Relaxed surfaces of AlAuPd6 (I41/amd)

Miller indices refer to the conventional cell with roughly a = 5.5 Å, c = 15.7 Å. A slab's termination, or an adsorbate's site, needn't be the most stable one. Unless it was free, the lattice is the bulk crystal's, which may come from another functional.

A (102) slab with H added as an adsorbate (8 Al, 8 Au, 1 H and 48 Pd atoms), relaxed in RPBE with the first 32 atoms held:
65
Lattice="5.6543 0 0 0 19.4665 0 0 0 21.2523" pbc="T T F"
Au 0 1.593 5.724
Pd 1.414 18.535 5.805
Pd 4.241 18.535 5.805
Pd 2.827 1.514 5.874
Pd 1.443 4.081 5.943
Pd 4.211 4.081 5.943
Au 0 6.569 5.852
Pd 1.377 13.754 5.9
Pd 4.277 13.754 5.9
Pd 2.827 16.159 5.901
Pd 2.827 6.506 5.992
Pd 1.384 9.063 5.96
Pd 4.27 9.063 5.96
Pd 2.827 11.414 6.035
Al 0 16.235 6.184
Al 0 11.38 6.307
Al 2.827 19.443 8.018
Pd 1.438 2.373 8.124
Pd 4.216 2.373 8.124
Al 2.827 4.873 8.123
Pd 0 19.418 8.052
Pd 0 4.837 8.182
Pd 0 14.601 8.183
Au 2.827 14.568 8.23
Pd 1.441 17.064 8.203
Pd 4.213 17.064 8.203
Pd 1.406 7.255 8.286
Pd 4.248 7.255 8.286
Pd 0 9.697 8.345
Au 2.827 9.713 8.302
Pd 1.384 12.175 8.388
Pd 4.271 12.175 8.388
Pd 1.444 0.668 10.36
Pd 4.215 0.67 10.363
Pd 2.83 3.151 10.402
Au 0.003 3.128 10.456
Pd 1.425 5.591 10.463
Pd 4.236 5.593 10.465
Pd 1.388 15.251 10.546
Pd 4.268 15.251 10.545
Au 0.001 17.742 10.514
Al 0.003 7.992 10.626
Pd 2.828 8.011 10.571
Pd 1.392 10.474 10.624
Pd 4.264 10.476 10.624
Pd 2.829 17.709 10.57
Al 0.001 12.88 10.724
Pd 2.827 12.897 10.696
Al 2.829 1.486 12.433
Al 2.829 16.076 12.567
Pd 0.008 1.476 12.745
Pd 0.004 6.368 12.748
Pd 1.451 3.829 12.782
Pd 4.211 3.825 12.782
Pd 1.39 8.788 12.817
Pd 4.273 8.787 12.815
Pd 5.652 16.151 12.84
Au 2.831 6.309 12.908
Pd 0.003 11.342 12.867
Pd 1.415 13.782 12.941
Pd 4.241 13.78 12.941
Pd 1.464 18.566 12.852
Pd 4.196 18.572 12.851
Au 2.83 11.265 13.031
H 0.003 19.345 13.632

A (102) slab with H added as an adsorbate (8 Al, 8 Au, 1 H and 48 Pd atoms), relaxed in RPBE with the first 32 atoms held:
65
Lattice="5.6543 0 0 0 19.4665 0 0 0 21.2523" pbc="T T F"
Au 0 1.593 5.724
Pd 1.414 18.535 5.805
Pd 4.241 18.535 5.805
Pd 2.827 1.514 5.874
Pd 1.443 4.081 5.943
Pd 4.211 4.081 5.943
Au 0 6.569 5.852
Pd 1.377 13.754 5.9
Pd 4.277 13.754 5.9
Pd 2.827 16.159 5.901
Pd 2.827 6.506 5.992
Pd 1.384 9.063 5.96
Pd 4.27 9.063 5.96
Pd 2.827 11.414 6.035
Al 0 16.235 6.184
Al 0 11.38 6.307
Al 2.827 19.443 8.018
Pd 1.438 2.373 8.124
Pd 4.216 2.373 8.124
Al 2.827 4.873 8.123
Pd 0 19.418 8.052
Pd 0 4.837 8.182
Pd 0 14.601 8.183
Au 2.827 14.568 8.23
Pd 1.441 17.064 8.203
Pd 4.213 17.064 8.203
Pd 1.406 7.255 8.286
Pd 4.248 7.255 8.286
Pd 0 9.697 8.345
Au 2.827 9.713 8.302
Pd 1.384 12.175 8.388
Pd 4.271 12.175 8.388
Pd 1.451 0.67 10.359
Pd 4.221 0.678 10.369
Pd 2.835 3.153 10.412
Au 0.008 3.129 10.46
Pd 1.434 5.583 10.46
Pd 4.243 5.588 10.467
Pd 1.387 15.256 10.547
Pd 4.268 15.252 10.543
Au 0.003 17.748 10.515
Al 0.006 7.991 10.623
Pd 2.83 8.006 10.569
Pd 1.393 10.471 10.624
Pd 4.266 10.476 10.624
Pd 2.833 17.72 10.556
Al 0.001 12.88 10.725
Pd 2.824 12.896 10.695
Al 2.83 1.47 12.443
Al 2.833 16.082 12.562
Pd 0.015 6.373 12.742
Pd 0.034 1.412 12.756
Pd 1.462 3.811 12.832
Pd 4.216 3.791 12.834
Pd 1.399 8.783 12.817
Pd 4.279 8.782 12.812
Pd 5.639 16.153 12.844
Pd 1.461 18.528 12.842
Pd 4.206 18.563 12.838
Au 2.842 6.289 12.89
Pd 0.006 11.341 12.87
Pd 1.416 13.787 12.94
Pd 4.242 13.776 12.937
Au 2.832 11.262 13.029
H 0.02 3.029 13.598

A (102) slab with OH added as an adsorbate (8 Al, 8 Au, 1 H, 1 O and 48 Pd atoms), relaxed in RPBE with the first 32 atoms held:
66
Lattice="5.6543 0 0 0 19.4665 0 0 0 21.2523" pbc="T T F"
Au 0 1.593 5.724
Pd 1.414 18.535 5.805
Pd 4.241 18.535 5.805
Pd 2.827 1.514 5.874
Pd 1.443 4.081 5.943
Pd 4.211 4.081 5.943
Au 0 6.569 5.852
Pd 1.377 13.754 5.9
Pd 4.277 13.754 5.9
Pd 2.827 16.159 5.901
Pd 2.827 6.506 5.992
Pd 1.384 9.063 5.96
Pd 4.27 9.063 5.96
Pd 2.827 11.414 6.035
Al 0 16.235 6.184
Al 0 11.38 6.307
Al 2.827 19.443 8.018
Pd 1.438 2.373 8.124
Pd 4.216 2.373 8.124
Al 2.827 4.873 8.123
Pd 0 19.418 8.052
Pd 0 4.837 8.182
Pd 0 14.601 8.183
Au 2.827 14.568 8.23
Pd 1.441 17.064 8.203
Pd 4.213 17.064 8.203
Pd 1.406 7.255 8.286
Pd 4.248 7.255 8.286
Pd 0 9.697 8.345
Au 2.827 9.713 8.302
Pd 1.384 12.175 8.388
Pd 4.271 12.175 8.388
Pd 4.204 0.659 10.333
Pd 1.44 0.666 10.353
Au 5.646 3.148 10.432
Pd 2.82 3.156 10.4
Pd 1.407 5.601 10.469
Pd 4.219 5.597 10.462
Pd 4.293 15.212 10.53
Au 0.02 17.732 10.549
Pd 2.816 8.004 10.568
Al 5.636 7.978 10.626
Pd 1.37 10.459 10.628
Pd 4.248 10.453 10.624
Pd 1.418 15.267 10.585
Al 5.63 12.828 10.7
Pd 2.814 12.874 10.666
Pd 2.84 17.678 10.655
Al 2.832 1.512 12.434
Al 2.921 15.93 12.636
Pd 5.626 1.547 12.689
Pd 1.431 3.834 12.784
Pd 4.191 3.842 12.785
Pd 5.63 6.337 12.763
Pd 1.355 8.735 12.815
Pd 4.239 8.741 12.826
Pd 1.304 13.646 12.84
Pd 4.258 18.707 12.82
Au 2.804 6.294 12.916
Pd 5.606 11.222 12.904
Pd 4.174 13.639 12.92
Pd 5.46 16.107 12.854
Pd 1.479 18.798 12.884
Au 2.779 11.189 13.034
O 2.015 16.649 14.034
H 2.312 16.598 14.956

A (102) slab with OH added as an adsorbate (8 Al, 8 Au, 1 H, 1 O and 48 Pd atoms), relaxed in RPBE with the first 32 atoms held:
66
Lattice="5.6543 0 0 0 19.4665 0 0 0 21.2523" pbc="T T F"
Au 0 1.593 5.724
Pd 1.414 18.535 5.805
Pd 4.241 18.535 5.805
Pd 2.827 1.514 5.874
Pd 1.443 4.081 5.943
Pd 4.211 4.081 5.943
Au 0 6.569 5.852
Pd 1.377 13.754 5.9
Pd 4.277 13.754 5.9
Pd 2.827 16.159 5.901
Pd 2.827 6.506 5.992
Pd 1.384 9.063 5.96
Pd 4.27 9.063 5.96
Pd 2.827 11.414 6.035
Al 0 16.235 6.184
Al 0 11.38 6.307
Al 2.827 19.443 8.018
Pd 1.438 2.373 8.124
Pd 4.216 2.373 8.124
Al 2.827 4.873 8.123
Pd 0 19.418 8.052
Pd 0 4.837 8.182
Pd 0 14.601 8.183
Au 2.827 14.568 8.23
Pd 1.441 17.064 8.203
Pd 4.213 17.064 8.203
Pd 1.406 7.255 8.286
Pd 4.248 7.255 8.286
Pd 0 9.697 8.345
Au 2.827 9.713 8.302
Pd 1.384 12.175 8.388
Pd 4.271 12.175 8.388
Pd 1.447 0.668 10.344
Pd 4.207 0.668 10.344
Au 0 3.143 10.438
Pd 2.827 3.157 10.402
Pd 1.421 5.597 10.465
Pd 4.234 5.597 10.465
Au 0 17.743 10.518
Al 0 7.982 10.628
Pd 2.827 8.007 10.568
Pd 1.387 10.463 10.625
Pd 4.267 10.463 10.625
Pd 1.397 15.253 10.561
Pd 4.257 15.253 10.561
Pd 2.827 17.681 10.642
Al 0 12.85 10.711
Pd 2.827 12.882 10.658
Al 2.827 1.502 12.438
Pd 0 1.525 12.708
Al 2.827 16.014 12.702
Pd 1.446 3.831 12.787
Pd 4.208 3.831 12.787
Pd 0 6.342 12.76
Pd 1.386 8.747 12.818
Pd 4.268 8.747 12.818
Pd 0 16.159 12.817
Pd 1.43 18.7 12.818
Pd 4.225 18.7 12.818
Au 2.827 6.292 12.911
Pd 0 11.237 12.902
Pd 1.386 13.672 12.86
Pd 4.268 13.672 12.86
Au 2.827 11.21 13.023
O 2.827 16.173 14.467
H 2.827 17.028 14.924

A (102) slab (8 Al, 8 Au and 48 Pd atoms), relaxed in RPBE with the first 32 atoms held:
64
Lattice="5.6543 0 0 0 19.4665 0 0 0 21.2523" pbc="T T F"
Au 0 1.593 5.724
Pd 1.414 18.535 5.805
Pd 4.241 18.535 5.805
Pd 2.827 1.514 5.874
Pd 1.443 4.081 5.943
Pd 4.211 4.081 5.943
Au 0 6.569 5.852
Pd 1.377 13.754 5.9
Pd 4.277 13.754 5.9
Pd 2.827 16.159 5.901
Pd 2.827 6.506 5.992
Pd 1.384 9.063 5.96
Pd 4.27 9.063 5.96
Pd 2.827 11.414 6.035
Al 0 16.235 6.184
Al 0 11.38 6.307
Al 2.827 19.443 8.018
Pd 1.438 2.373 8.124
Pd 4.216 2.373 8.124
Al 2.827 4.873 8.123
Pd 0 19.418 8.052
Pd 0 4.837 8.182
Pd 0 14.601 8.183
Au 2.827 14.568 8.23
Pd 1.441 17.064 8.203
Pd 4.213 17.064 8.203
Pd 1.406 7.255 8.286
Pd 4.248 7.255 8.286
Pd 0 9.697 8.345
Au 2.827 9.713 8.302
Pd 1.384 12.175 8.388
Pd 4.271 12.175 8.388
Pd 1.439 0.681 10.365
Pd 4.209 0.677 10.361
Au 5.652 3.138 10.449
Pd 2.826 3.158 10.402
Pd 1.419 5.595 10.468
Pd 4.231 5.596 10.467
Pd 1.385 15.256 10.544
Pd 4.267 15.26 10.546
Au 5.653 17.752 10.513
Pd 2.823 8.012 10.571
Al 5.651 7.991 10.628
Pd 1.389 10.479 10.625
Pd 4.262 10.474 10.624
Pd 2.824 17.723 10.559
Pd 2.83 12.902 10.695
Al 5.653 12.887 10.73
Al 2.827 1.473 12.443
Al 2.822 16.095 12.559
Pd 5.641 1.447 12.716
Pd 1.442 3.798 12.789
Pd 4.206 3.804 12.789
Pd 5.651 6.359 12.755
Pd 1.381 8.782 12.814
Pd 4.264 8.78 12.815
Pd 0.008 16.164 12.843
Pd 1.447 18.578 12.84
Pd 4.202 18.566 12.84
Au 2.822 6.291 12.905
Pd 5.65 11.346 12.867
Pd 1.413 13.787 12.938
Pd 4.237 13.793 12.941
Au 2.825 11.266 13.027
